Relaxed structures: Cmmm BiTi8O7(010) on P63/mmc Ru(10-10)

3 cells of BiTi8O7(010) on 6 of Ru(10-10), with [101] along [1-210]; the film is strained by +2.6% and −4.4% in the plane and +0.9% along its normal. The learned potential PET-MAD placed the film on the substrate, for up to three pairs of terminations. DFT then relaxed up to 6 Å on each side of the interface, with the rest of the substrate held and the rest of the film rigid, and the same atoms of each slab alone.

The strained slab of Cmmm BiTi8O7(010) alone (6 Bi, 42 O and 48 Ti atoms), relaxed in r2SCAN+rVV10:
96
Lattice="-8.0975 0 0 -2.6992 -8.5338 0 0 0 28.8" pbc="T T F"
Bi -6.973 -5.466 6.619
Bi -7.86 -8.281 7.294
O -3.372 -6.889 7.253
O -2.476 -4.045 7.253
Bi -6.086 -2.651 7.294
O -1.574 -1.201 7.29
Ti -5.094 -7.824 7.581
Ti -9.733 -5.952 7.559
Ti -4.212 -4.983 7.56
Ti -8.852 -3.112 7.581
Ti -3.312 -2.135 7.574
Ti -7.934 -0.266 7.574
O -5.028 -7.745 9.491
O -9.802 -6.006 9.476
O -4.143 -4.928 9.476
O -8.916 -3.189 9.49
O -3.233 -2.063 9.489
O -8.013 -0.338 9.488
Ti -9.199 -7.801 10.311
Ti -8.322 -4.958 10.35
Ti -4.745 -3.133 10.313
Ti -7.402 -2.127 10.323
Ti -3.842 -0.274 10.323
O -7.413 -6.857 10.399
Ti -5.622 -5.976 10.351
O -6.531 -4.078 10.399
O -5.622 -1.2 10.409
Ti -3.816 -8.317 10.932
Ti -2.923 -5.467 10.928
Ti -2.03 -2.617 10.932
Ti -7.422 -6.89 12.44
Ti -6.522 -4.045 12.44
Ti -5.623 -1.201 12.44
O -3.822 -8.313 12.898
O -2.922 -5.469 12.898
O -2.023 -2.624 12.898
Ti -10.122 -7.386 13.005
Ti -4.72 -6.389 13.007
Ti -9.222 -4.542 13.005
Ti -3.82 -3.545 13.007
Ti -8.322 -1.697 13.005
Ti -2.92 -0.7 13.007
O -6.179 -7.441 13.886
O -8.665 -6.333 13.887
O -5.28 -4.596 13.886
O -7.765 -3.489 13.887
O -4.38 -1.752 13.886
O -6.866 -0.644 13.887
O -7.868 -8.311 15.903
Ti -6.149 -7.403 15.902
Bi -3.367 -6.887 15.9
Ti -8.682 -6.382 15.903
O -6.969 -5.466 15.903
Ti -5.249 -4.558 15.902
Bi -2.468 -4.042 15.9
Ti -7.782 -3.537 15.903
O -6.069 -2.622 15.903
Ti -4.349 -1.713 15.902
Bi -1.568 -1.198 15.9
Ti -6.883 -0.693 15.903
O -6.155 -7.459 17.91
O -8.687 -6.311 17.911
O -5.255 -4.614 17.91
O -7.787 -3.466 17.911
O -4.356 -1.77 17.91
O -6.887 -0.622 17.911
Ti -10.132 -7.384 18.821
Ti -4.705 -6.387 18.816
Ti -9.232 -4.54 18.821
Ti -3.805 -3.542 18.816
Ti -8.332 -1.695 18.821
Ti -2.905 -0.697 18.816
O -3.82 -8.309 18.93
O -2.92 -5.464 18.93
O -2.021 -2.62 18.93
Ti -7.42 -6.885 19.306
Ti -6.52 -4.04 19.306
Ti -5.62 -1.195 19.306
Ti -3.824 -8.302 20.962
Ti -2.924 -5.457 20.962
Ti -2.024 -2.612 20.962
O -7.421 -6.882 21.301
O -6.522 -4.037 21.301
O -5.622 -1.192 21.301
Ti -9.252 -7.769 21.394
Ti -5.59 -5.991 21.39
Ti -8.353 -4.924 21.394
Ti -4.69 -3.146 21.39
Ti -7.453 -2.079 21.394
Ti -3.79 -0.302 21.39
O -5.154 -7.691 22.21
O -9.687 -6.068 22.212
O -4.254 -4.846 22.21
O -8.787 -3.223 22.212
O -3.355 -2.002 22.21
O -7.887 -0.379 22.212
